Relaxed surfaces of Pb5Zr2Ti3O15 (Cm)

Miller indices refer to the conventional cell with roughly a = 10.3 Å, b = 5.6 Å, c = 12.1 Å, beta = 102.4°. A slab's termination, or an adsorbate's site, needn't be the most stable one. Unless it was free, the lattice is the bulk crystal's, which may come from another functional.

A (11-2) slab (45 O, 15 Pb, 9 Ti and 6 Zr atoms), relaxed in r2SCAN with the first 25 atoms held:
75
Lattice="5.8371 0 0 -1.9565 14.5256 0 0 0 25.0759" pbc="T T F"
O 0.339 0.279 11.539
O 3.392 0.373 11.52
Zr 1.714 1.631 11.489
O 3.505 3.279 11.507
O 0.572 3.383 11.521
Ti 4.783 4.505 11.484
O 3.765 6.184 11.53
O 0.878 6.262 11.518
Ti 2.174 7.467 11.522
O 1.12 9.101 11.547
Zr -0.568 10.343 11.532
O 1.18 12.038 11.486
O 4.086 12.056 11.529
Ti 2.499 13.262 11.492
O 3.914 8.949 11.626
Pb 1.712 4.449 13.412
O 5.118 4.765 13.413
Pb 4.839 7.348 13.427
Pb -0.598 13.15 13.443
Pb 4.474 1.468 13.491
O 2.39 7.656 13.545
O 2.771 13.465 13.456
O 2.004 1.859 13.554
Pb 2.203 10.142 13.57
O -0.275 10.595 13.592
O 3.225 0.486 7.344
O 3.841 6.158 7.414
O 4.089 11.909 7.391
O 0.305 0.367 7.521
O 0.693 3.22 7.504
O 0.908 9.133 7.475
O 3.859 9.135 7.53
Zr 2.509 13.286 7.543
Ti 1.62 1.551 7.613
O 0.864 6.044 7.573
Zr 2.216 7.5 7.602
Ti -0.659 10.348 7.641
O 1.112 11.922 7.592
O 3.729 3.419 7.678
Ti 4.976 4.722 7.706
Pb 4.488 1.697 9.147
Pb 1.928 4.457 9.141
Pb 2.167 10.388 9.167
O 1.965 1.74 9.391
O -0.456 10.544 9.445
O 5.115 4.839 9.533
O 2.436 7.602 9.538
O 2.745 13.395 9.489
Pb -0.583 13.156 9.562
Pb -0.835 7.323 9.719
O 0.82 3.419 15.402
O 0.255 0.529 15.522
Ti 1.677 1.646 15.527
O 3.635 3.022 15.506
Zr 4.859 4.574 15.546
Ti 1.994 7.408 15.546
O 1.029 9.097 15.468
O 4.025 9.155 15.549
Ti -0.509 10.427 15.538
O -1.451 12.122 15.485
O 3.169 0.334 15.605
O 0.687 6.194 15.594
O 3.671 6.282 15.568
O 1.338 11.726 15.595
Zr 2.547 13.297 15.615
Pb 4.595 7.65 17.265
O 2.353 7.779 17.334
Pb 4.253 1.777 17.367
O 1.923 1.994 17.384
Pb 1.984 10.26 17.384
O -0.311 10.565 17.434
Pb 1.552 4.269 17.508
O 5.172 4.309 17.526
Pb -0.682 12.955 17.556
O 2.972 13.22 17.561

A (010) slab (60 O, 20 Pb, 12 Ti and 8 Zr atoms), relaxed in r2SCAN with the first 40 atoms held:
100
Lattice="10.2253 0 0 -2.6917 11.7289 0 0 0 26.4073" pbc="T T F"
Pb 5.057 0.122 11.795
O 0.44 0.302 11.795
Ti 1.9 1.304 11.795
Pb 8.628 2.454 11.795
O 4.105 2.703 11.795
Ti 5.586 3.674 11.795
Pb 2.057 4.625 11.795
O 7.572 4.809 11.795
Zr -1.106 5.99 11.795
Pb 5.524 7.129 11.795
O 0.889 7.386 11.795
Ti 2.395 8.371 11.795
Pb -1.145 9.397 11.795
O 4.359 9.588 11.795
Zr 5.929 10.71 11.795
O 3.019 0.377 13.133
O 1.504 2.633 13.187
O 6.616 2.633 13.22
O 0.024 4.979 13.241
O 5.137 4.979 13.166
O -1.657 7.376 13.249
O 3.456 7.376 13.158
O 1.94 9.676 13.174
O 7.053 9.676 13.233
O 8.132 0.377 13.274
Pb 10.17 0.122 14.612
O 5.553 0.302 14.612
Ti 7.013 1.304 14.612
Pb 3.515 2.454 14.612
O 9.218 2.703 14.612
Ti 0.473 3.674 14.612
Pb 7.17 4.625 14.612
O 2.459 4.809 14.612
Zr 4.006 5.99 14.612
Pb 0.411 7.129 14.612
O 6.002 7.386 14.612
Ti 7.507 8.371 14.612
Pb 3.968 9.397 14.612
O -0.754 9.588 14.612
Zr 0.817 10.71 14.612
Pb 1.435 7.29 7.246
O 3.517 7.314 7.542
O 1.665 9.394 7.713
O 7.548 1.952 7.813
O 0.335 2.941 7.805
O 5.314 4.52 7.803
O 2.394 0.419 7.883
Pb 0.2 0.768 7.862
Pb 7.348 4.172 8.43
O 6.151 7.338 8.742
O -1.127 9.415 8.663
O 2.428 4.968 8.783
Zr 4.384 5.915 8.791
O 5.247 0.322 8.925
Pb 3.663 2.065 8.865
Pb 3.779 9.249 8.924
Zr 0.544 10.532 8.902
Ti 0.977 3.933 9.143
Ti 6.852 1.169 9.216
Ti 7.584 8.361 9.236
O 8.122 0.332 10.249
O -0.131 4.868 10.248
O 6.573 2.675 10.298
O 1.532 2.656 10.376
O 8.475 7.358 10.408
O 3.516 7.464 10.38
O 6.935 9.575 10.376
O 3.003 0.366 10.51
O 1.786 9.725 10.468
O 5.026 5.04 10.568
O -0.087 5.04 15.839
O 8.115 0.366 15.897
O 6.898 9.725 15.94
O 6.644 2.656 16.031
O 3.362 7.358 15.999
O -1.597 7.464 16.027
O 1.822 9.575 16.031
O 1.461 2.675 16.109
O 3.009 0.332 16.158
O 4.982 4.868 16.16
Ti 1.74 1.169 17.191
Ti 2.471 8.361 17.171
Ti 6.089 3.933 17.264
O 0.135 0.322 17.483
Pb 8.776 2.065 17.543
Pb -1.334 9.249 17.483
Zr 5.657 10.532 17.506
O 7.54 4.968 17.624
Zr -0.728 5.915 17.617
O 1.038 7.338 17.665
O 3.986 9.415 17.745
Pb 2.236 4.172 17.977
O 7.507 0.419 18.524
Pb 5.313 0.768 18.545
O 2.435 1.952 18.595
O 5.448 2.941 18.602
O 0.201 4.52 18.604
O 6.778 9.394 18.694
O -1.595 7.314 18.865
Pb 6.547 7.29 19.161

A (11-2) slab (45 O, 15 Pb, 9 Ti and 6 Zr atoms), relaxed in r2SCAN with the first 25 atoms held:
75
Lattice="5.8371 0 0 -1.9565 14.5256 0 0 0 25.1664" pbc="T T F"
Pb 1.712 4.449 11.484
O 5.118 4.765 11.485
Pb 4.839 7.348 11.499
Pb -0.598 13.15 11.516
O 2.771 13.465 11.528
Pb 4.474 1.468 11.563
O 2.004 1.859 11.626
O 2.39 7.656 11.618
Pb 2.203 10.142 11.642
O -0.275 10.595 11.664
O 0.419 0.423 13.543
Ti 1.737 1.647 13.548
Zr 4.833 4.541 13.546
Ti 2.065 7.415 13.54
O 3.324 0.441 13.585
O 3.458 3.189 13.595
O 0.674 3.283 13.576
O 0.787 6.19 13.563
O 3.691 6.294 13.577
O 1.047 9.094 13.587
O 3.997 9.172 13.574
Ti -0.544 10.377 13.578
O -1.598 12.011 13.603
Zr 2.551 13.253 13.589
O 1.196 11.859 13.682
Pb 4.263 1.325 7.533
O 2.049 1.361 7.523
Pb 1.991 10.034 7.57
O -0.192 10.219 7.572
O 5.063 4.942 7.731
Pb 4.661 7.419 7.72
O 2.371 7.658 7.701
Pb -0.809 13.41 7.692
O 2.706 13.588 7.673
Pb 1.455 4.796 7.762
O 3.405 3.3 9.442
O 0.492 0.144 9.55
Zr 1.742 1.68 9.511
O 0.555 3.39 9.459
Ti 4.704 4.532 9.516
Zr -0.57 10.399 9.535
O 3.967 11.981 9.488
O 1.043 12.102 9.492
Ti 2.444 13.235 9.535
O 3.51 0.466 9.631
O 0.897 6.212 9.551
O 3.711 6.201 9.627
Ti 2.171 7.499 9.609
O 3.997 8.85 9.581
O 1.218 9.163 9.645
Pb 4.508 1.618 15.528
O 2.316 7.62 15.522
O 1.981 1.763 15.571
O 5.015 4.748 15.62
Pb 4.835 7.406 15.569
O -0.337 10.43 15.599
O 2.865 13.589 15.631
Pb 2.126 10.401 15.663
Pb 1.788 4.537 15.912
Pb -0.356 13.146 15.988
Ti 4.802 4.583 17.415
Ti -0.718 10.236 17.381
O 1.424 12.124 17.373
Ti 2.663 13.41 17.428
Zr 1.793 1.666 17.52
O 3.49 3.332 17.493
O 0.702 6.123 17.468
Zr 2.081 7.515 17.484
O 3.81 9.038 17.454
O 0.484 0.22 17.643
O 3.461 0.359 17.648
O 0.516 3.332 17.609
O 3.683 6.118 17.624
O -1.594 11.912 17.576
O 0.843 9.168 17.727

A (11-1) slab (45 O, 15 Pb, 9 Ti and 6 Zr atoms), relaxed in r2SCAN with the first 27 atoms held:
75
Lattice="5.8371 0 0 0.7615 12.2793 0 0 0 29.1246" pbc="T T F"
O 0.878 4.629 12.213
O 3.765 4.551 12.199
Pb 5.235 11.734 12.524
Ti 2.174 5.767 12.608
O 2.766 12.083 12.71
O 3.914 7.135 13.187
O 1.12 7.305 13.161
Pb 1.712 2.299 13.416
O 5.118 2.599 13.52
Zr 5.269 8.485 13.551
O 1.18 10.103 14.057
O 4.086 10.107 14.103
Pb 4.839 5.037 14.371
Ti 2.499 11.259 14.459
O 2.39 5.29 14.583
O 3.458 0.423 15.004
O 0.674 0.518 15.017
Zr 4.833 1.718 15.396
Pb 2.203 7.633 15.413
O 5.562 8.055 15.581
O 0.787 3.272 15.947
O 3.691 3.365 15.994
Ti 2.065 4.438 16.323
Pb 5.239 10.519 16.269
O 2.771 10.813 16.383
O 1.047 6.012 16.912
O 3.997 6.089 16.925
O 5.72 3.348 7.468
O 3.508 5.744 7.978
Pb 1.92 10.501 8.044
O 5.457 10.724 8.037
Ti 5.076 4.785 8.26
O 0.646 5.919 8.514
Pb 4.432 0.624 8.732
O 2.148 0.95 8.74
Zr 2.288 7.034 8.944
Pb 1.628 3.181 9.046
O 0.982 8.672 9.096
O 3.786 8.63 9.179
Ti 5.183 9.695 9.591
O 4.966 4.052 9.957
O 1.303 11.191 10.145
O 4.253 11.329 10.312
Zr 1.81 0.317 10.701
O 2.449 6.585 10.825
O 0.55 1.945 11.036
Pb 5.082 6.218 11.082
O 3.536 1.793 11.199
Ti 4.787 2.98 11.639
O 5.564 9.271 11.561
Pb 2.089 9.179 11.767
Pb 1.753 0.853 17.445
O 5.164 1.264 17.393
Ti 5.274 7.26 17.363
O 4.263 8.784 17.719
O 1.302 8.513 17.78
O 2.273 4 18.213
Pb 4.916 3.493 18.252
Zr 2.599 9.919 18.383
O 4.185 11.491 18.649
O 1.371 11.551 18.858
Pb 2.173 6.666 19.012
Ti 4.677 0.326 19.308
O 5.485 6.781 19.279
O 3.707 1.927 19.572
O 0.912 1.811 19.988
Zr 2.21 3.348 20.076
O 2.925 9.138 20.187
O 3.842 4.546 20.593
Pb 5.064 8.912 20.709
O 0.965 4.762 20.843
Ti 5.222 5.704 20.823
O 5.663 12.02 20.982
Pb 2.027 12.133 21.064
O 4.933 7.016 21.944

A (31-1) slab (60 O, 20 Pb, 12 Ti and 8 Zr atoms), relaxed in r2SCAN with the first 40 atoms held:
100
Lattice="9.8758 0 0 3.663 11.7449 0 0 0 26.8453" pbc="T T F"
Pb 2.381 0.043 11.503
Pb 9.049 2.379 11.52
Pb 2.622 7.061 11.536
Pb 9.283 9.333 11.544
Pb 5.884 4.559 11.617
Ti 5.803 1.235 11.656
Ti 6.059 8.314 11.71
Zr 12.708 10.655 11.695
Ti 2.655 3.614 11.769
Zr 9.303 5.932 11.755
O 7.527 0.323 11.969
O 4.407 2.582 11.968
O 11.125 4.934 12.026
O 7.774 7.331 11.964
O 4.644 9.634 11.966
O 7.076 9.618 13.324
O 0.228 0.321 13.373
O 5.238 0.395 13.352
O 1.969 2.659 13.441
O 3.683 4.836 13.407
O 5.443 7.405 13.373
O 10.336 7.415 13.387
O 6.945 2.73 13.467
O 8.651 5.012 13.521
O 12.06 9.712 13.453
Pb 7.438 0.195 14.415
Pb 4.23 2.531 14.432
Pb 7.679 7.214 14.448
Pb 10.941 4.711 14.529
Pb 4.464 9.486 14.456
Ti 0.984 1.387 14.568
Ti 11.116 8.467 14.622
Zr 7.889 10.808 14.607
Ti 7.711 3.766 14.681
Zr 4.484 6.085 14.667
O 2.707 0.475 14.881
O 9.463 2.734 14.88
O 6.306 5.086 14.938
O 2.955 7.483 14.876
O 9.701 9.786 14.878
Pb 7.346 0.808 6.67
Pb 7.577 7.453 6.847
O 7.231 2.85 7.491
O 7.119 9.448 7.542
O 5.364 0.306 7.62
O 1.606 2.268 7.661
O 5.482 7.144 7.744
O 9.876 7.315 7.734
O 9.355 0.213 7.762
O 3.241 4.604 7.816
Pb 10.917 4.391 7.921
Pb 3.695 2.352 8.583
Pb 5.088 9.247 8.69
Zr 8.047 10.807 8.732
Ti 0.57 1.112 8.765
Zr 4.334 5.92 8.854
Ti 10.797 8.086 8.995
O 2.489 0.087 9.078
Ti 7.456 3.49 9.107
O 2.651 7.188 9.051
O 9.268 2.576 9.246
O 5.998 4.666 9.224
O 9.581 9.549 9.227
O 6.783 2.442 10.523
O 2.002 2.565 10.537
O 8.439 4.747 10.467
O 11.899 9.384 10.525
O 6.919 9.512 10.503
O 4.959 0.149 10.586
O 0.199 0.315 10.574
O 10.242 7.232 10.55
O 5.151 7.277 10.561
O 3.622 4.884 10.694
O 12.194 9.733 16.165
O 5.196 0.45 16.344
O 7.093 2.712 16.301
O 0.338 0.544 16.386
O 2.172 2.736 16.429
O 3.739 5.136 16.425
O 5.293 7.593 16.355
O 7.038 9.979 16.392
O 8.821 4.954 16.62
O 10.531 7.499 16.55
Pb 2.589 0.483 17.223
Ti 6.066 1.628 17.33
Pb 9.282 2.504 17.263
Pb 3.023 7.658 17.321
Ti 5.981 8.894 17.397
Ti 3.195 3.801 17.461
Pb 9.578 9.353 17.647
Zr 10.216 5.805 17.693
Zr 12.613 10.831 17.697
O 7.571 0.696 18.015
O 4.649 2.688 18.039
O 4.586 9.926 18.073
Pb 7.083 5.83 18.347
O 1.877 4.677 18.406
O 7.05 8.031 18.517
O 11.543 9.588 18.738
O 9.098 6.251 19.14

A (113) slab (60 O, 20 Pb, 12 Ti and 8 Zr atoms), relaxed in r2SCAN with the first 40 atoms held:
100
Lattice="5.8371 0 0 -0.0409 19.9195 0 0 0 26.8651" pbc="T T F"
Pb 1.401 9.897 11.595
Pb 1.314 17.944 11.637
Pb 1.311 2.087 11.713
Pb 1.319 6.056 11.707
Pb 1.318 14.007 11.698
Zr 4.432 0.025 11.803
Ti 4.382 4.015 11.771
Ti 4.491 7.96 11.829
Zr 4.467 11.934 11.799
Ti 4.414 15.959 11.814
O 4.717 2.085 12.029
O 4.707 5.937 12.015
O 4.759 9.874 12.049
O 4.686 13.994 12.013
O 4.681 17.88 12.028
O 0.394 7.854 13.31
O 0.298 15.909 13.356
O 3.351 15.928 13.45
O 0.386 0.006 13.451
O 0.476 3.978 13.528
O 3.364 3.966 13.45
O 3.437 7.934 13.463
O 3.283 11.936 13.513
O 0.378 11.978 13.494
O 3.249 19.911 13.555
Pb 4.52 5.909 14.5
Pb 4.433 13.956 14.543
Pb 4.438 2.068 14.612
Pb 4.437 10.019 14.604
Pb 4.389 18.019 14.618
Ti 1.664 0.027 14.676
Ti 1.773 3.973 14.734
Zr 1.749 7.946 14.704
Ti 1.696 11.971 14.719
Zr 1.673 15.957 14.708
O 1.989 1.949 14.92
O 1.968 10.006 14.918
O 1.963 13.892 14.933
O 1.958 18.017 14.935
O 2.041 5.886 14.954
Pb 4.862 2.262 6.788
Pb 4.294 14.209 7.012
O 0.014 15.556 7.484
O 0.267 3.879 7.563
O 3.369 3.714 7.731
O 3.073 15.913 7.735
O 0.04 0.409 7.848
O 5.577 7.837 7.865
O 5.637 12.126 7.954
Pb 4.741 5.433 8.654
O 1.641 9.876 8.837
Zr 1.38 15.801 8.805
Zr 1.783 3.862 8.872
Ti 1.069 7.917 8.91
Pb 3.977 17.688 8.885
O 1.612 18.027 8.938
O 1.605 6.104 9.012
Pb 3.977 9.885 8.985
Ti 1.146 11.969 8.996
Ti 1.239 0.068 9.08
O 1.692 13.74 9.16
O 1.716 1.89 9.313
O 3.181 11.617 10.353
O 3.263 8.14 10.549
O 3.028 19.754 10.451
O 0.155 4.071 10.601
O 3.057 4.108 10.624
O 0.24 7.997 10.589
O 0.205 15.931 10.605
O 3.124 16.101 10.568
O 0.245 19.873 10.633
O 0.35 11.834 10.654
O 3.607 3.896 16.12
O 3.547 11.855 16.1
O 3.581 16.003 16.112
O 0.547 0.049 16.284
O 0.433 7.896 16.314
O 3.491 0.038 16.384
O 3.413 7.935 16.365
O 0.777 3.961 16.524
O 0.715 11.893 16.486
O 0.685 16.049 16.616
Ti 4.846 7.938 17.398
Ti 4.885 19.91 17.38
Pb 1.782 2.066 17.465
Pb 1.776 5.792 17.553
Pb 1.803 10.171 17.551
Pb 1.637 13.965 17.575
Ti 4.531 15.958 17.621
Pb 1.767 17.787 17.584
Zr 4.553 11.946 17.722
Zr 4.585 3.951 17.779
O 5.014 14.023 17.84
O 5.032 18.12 17.911
O 5.097 1.858 18.023
O 5.022 6.082 18.016
O 4.989 9.74 17.983
O 2.907 3.993 18.719
O 2.924 11.856 18.742
O 3.186 16.091 18.706
